Relaxed crystal structures

Nd3NS3 (Pnma), relaxed in r2SCAN:
{"group": "Pnma", "cell": {"a": 12.288, "b": 4.025, "c": 13.175}, "sites": [["Nd", "4c", 0.0432, 0.25, 0.1481], ["Nd", "4c", 0.0788, 0.25, 0.6285], ["Nd", "4c", 0.2192, 0.25, 0.8652], ["N", "4c", 0.0434, 0.25, 0.798], ["S", "4c", 0.085, 0.25, 0.3939], ["S", "4c", 0.2719, 0.25, 0.1958], ["S", "4c", 0.3633, 0.25, 0.4947]]}

Ba3InAs3 (Pnma), relaxed in r2SCAN:
{"group": "Pnma", "cell": {"a": 14.111, "b": 4.635, "c": 14.565}, "sites": [["Ba", "4c", 0.2792, 0.25, 0.3005], ["Ba", "4c", 0.5817, 0.25, 0.3928], ["Ba", "4c", 0.3664, 0.25, 1.0037], ["In", "4c", 0.553, 0.25, 0.7961], ["As", "4c", 0.5846, 0.25, 0.6154], ["As", "4c", 0.7309, 0.25, 0.8708], ["As", "4c", 0.0437, 0.25, 0.3499]]}

BaMgHfSe4 (Pnma), relaxed in r2SCAN:
{"group": "Pnma", "cell": {"a": 12.323, "b": 3.959, "c": 15.143}, "sites": [["Ba", "4c", 0.7499, 0.25, 0.6748], ["Hf", "4c", 0.4126, 0.25, 0.0966], ["Mg", "4c", 0.4344, 0.25, 0.5858], ["Se", "4c", 0.2117, 0.25, 0.1475], ["Se", "4c", 0.1212, 0.25, 0.4738], ["Se", "4c", 0.5245, 0.25, 0.7993], ["Se", "4c", 0.4209, 0.25, 0.4143]]}

BaYScTe4 (Pnma), relaxed in r2SCAN:
{"group": "Pnma", "cell": {"a": 13.623, "b": 4.397, "c": 15.989}, "sites": [["Ba", "4c", 0.7621, 0.25, 0.6672], ["Sc", "4c", 0.4237, 0.25, 0.0954], ["Y", "4c", 0.4381, 0.25, 0.6118], ["Te", "4c", 0.2133, 0.25, 0.1579], ["Te", "4c", 0.1208, 0.25, 0.4758], ["Te", "4c", 0.5269, 0.25, 0.79], ["Te", "4c", 0.4093, 0.25, 0.4226]]}

TlScHfSe4 (Pnma), relaxed in r2SCAN:
{"group": "Pnma", "cell": {"a": 12.481, "b": 3.863, "c": 14.828}, "sites": [["Tl", "4c", 0.7553, 0.25, 0.6806], ["Hf", "4c", 0.4189, 0.25, 0.0966], ["Sc", "4c", 0.4384, 0.25, 0.5991], ["Se", "4c", 0.2099, 0.25, 0.1388], ["Se", "4c", 0.1189, 0.25, 0.4744], ["Se", "4c", 0.5272, 0.25, 0.7884], ["Se", "4c", 0.4171, 0.25, 0.4228]]}

CaSc2Te4 (Pnma), relaxed in r2SCAN:
{"group": "Pnma", "cell": {"a": 13.258, "b": 4.186, "c": 15.176}, "sites": [["Ca", "4c", 0.7558, 0.25, 0.6729], ["Sc", "4c", 0.4092, 0.25, 0.0908], ["Sc", "4c", 0.4488, 0.25, 0.6149], ["Te", "4c", 0.1994, 0.25, 0.1654], ["Te", "4c", 0.1239, 0.25, 0.4588], ["Te", "4c", 0.5415, 0.25, 0.7864], ["Te", "4c", 0.4036, 0.25, 0.4277]]}

BaScHfAsSe3 (Pnma), relaxed in r2SCAN:
{"group": "Pnma", "cell": {"a": 12.472, "b": 3.972, "c": 14.603}, "sites": [["Ba", "4c", 0.7606, 0.25, 0.6684], ["Hf", "4c", 0.4274, 0.25, 0.0908], ["Sc", "4c", 0.4376, 0.25, 0.6062], ["Se", "4c", 0.2064, 0.25, 0.1492], ["As", "4c", 0.1236, 0.25, 0.4782], ["Se", "4c", 0.5261, 0.25, 0.7845], ["Se", "4c", 0.4184, 0.25, 0.4244]]}

BaSc2Te4 (Cmcm), relaxed in r2SCAN:
{"group": "Cmcm", "cell": {"a": 4.356, "b": 14.12, "c": 14.783}, "sites": [["Ba", "4c", 0, 0.3891, 0.25], ["Sc", "8f", 0, 0.1341, 0.0657], ["Te", "4c", 0, 0.0742, 0.25], ["Te", "4b", 0, 0.5, 0], ["Te", "8f", 0, 0.2335, 0.6076]]}

BaSc2Te4 (P2/m), relaxed in r2SCAN:
{"group": "P2/m", "cell": {"a": 7.233, "b": 4.331, "c": 8.411, "beta": 106.72}, "sites": [["Ba", "1f", 0, 0.5, 0.5], ["Sc", "1a", 0, 0, 0], ["Sc", "1e", 0.5, 0.5, 0], ["Te", "2m", 0.728, 0, 0.2056], ["Te", "2n", 0.2373, 0.5, 0.2017]]}
